Relaxed structures: amorphous Hf79Ba21 oxide

A learned potential made each cell by melting and quenching, and DFT then relaxed it at 0 K.

A cell of the glass, with its volume free (Ba7Hf28O63), relaxed in r2SCAN+rVV10:
98
Lattice="11.0984 0 0 0 11.0984 0 0 0 11.0984" pbc="T T T"
O 6.443 2.582 0.23
O 9.889 2.653 0.418
O 6.297 10.796 0.549
O 3.98 0.823 0.715
O 2.595 6.064 0.693
Hf 8.1 3.293 0.989
Hf 0.945 7.477 1.026
Hf 4.057 7.54 0.968
Hf 7.137 8.984 1.024
O 0.922 9.536 0.962
O 1.754 3.153 1.117
Hf 9.295 6.063 1.474
Hf 3.452 4.356 1.703
O 0.191 5.621 1.725
O 4.968 5.75 1.721
Hf 5.646 1.357 1.812
Hf 0.159 1.947 1.782
O 7.862 7.308 2.03
O 9.927 0.388 2.153
O 5.349 8.558 2.191
O 7.812 4.745 2.271
O 7.632 1.894 2.421
O 2.522 7.914 2.385
O 10.544 8.119 2.41
O 4.481 2.788 2.537
Hf 0.282 10.087 2.827
O 1.322 0.711 2.854
O 7.66 9.54 3.004
O 10.625 3.253 3.134
Hf 6.217 6.107 3.301
O 5.802 0.119 3.447
O 2.437 4.713 3.416
Hf 8.35 0.285 3.493
Hf 0.457 4.977 3.701
O 9.641 5.998 3.671
Hf 9.104 8.035 3.839
Hf 5.753 9.142 4.1
O 4.609 7.12 4.177
O 9.81 9.985 4.217
Ba 3.282 0.926 4.328
Hf 2.589 7.893 4.438
O 1.376 9.492 4.427
O 6.07 4.694 4.537
O 7.201 7.518 4.587
Ba 8.402 3.677 4.836
O 3.936 9.483 4.905
O 0.97 6.611 4.956
O 8.287 1.12 5.207
O 11.002 4.238 5.632
O 9.593 7.79 5.779
Ba 3.986 5.056 5.994
O 6.381 9.464 6.043
O 2.278 2.33 6.34
O 3.041 7.571 6.472
Hf 10.655 6.091 6.58
Ba 10.979 10.148 6.58
O 4.231 0.152 6.813
O 8.53 5.725 6.832
Hf 7.7 7.839 6.751
Hf 4.307 9.186 6.985
O 5.707 7.301 7.139
Ba 7.012 0.492 7.264
Hf 0.622 3.138 7.271
O 10.647 1.569 7.478
O 1.46 5.419 7.565
O 4.661 3.22 7.731
Hf 3.455 1.651 7.842
O 8.612 9.365 7.778
O 10.976 7.447 8.055
O 2.46 9.293 8.171
O 10.246 4.424 8.258
Hf 2.059 7.267 8.302
O 7.605 3.05 8.774
Hf 8.328 4.924 8.783
O 5.372 9.378 8.769
O 7.937 7.129 8.855
O 1.896 2.713 8.969
Hf 5.706 7.114 9.129
O 5.239 1.245 9.222
O 3.777 6.752 9.226
O 6.239 5.187 9.288
O 10.925 9.923 9.281
Hf 9.575 8.39 9.436
O 2.94 0.334 9.461
Hf 5.624 3.272 9.531
Ba 9.551 0.866 9.789
O 1.417 7.823 10.185
Hf 1.614 9.967 10.185
Ba 0.667 4.77 10.298
Hf 4.795 10.625 10.286
Hf 2.611 1.939 10.813
O 3.961 3.549 10.794
O 8.541 9.431 10.798
O 8.719 4.936 10.869
O 10.154 7.132 11.008
O 5.905 7.839 10.997
O 3.498 9.246 11.025
O 0.913 0.852 11.062
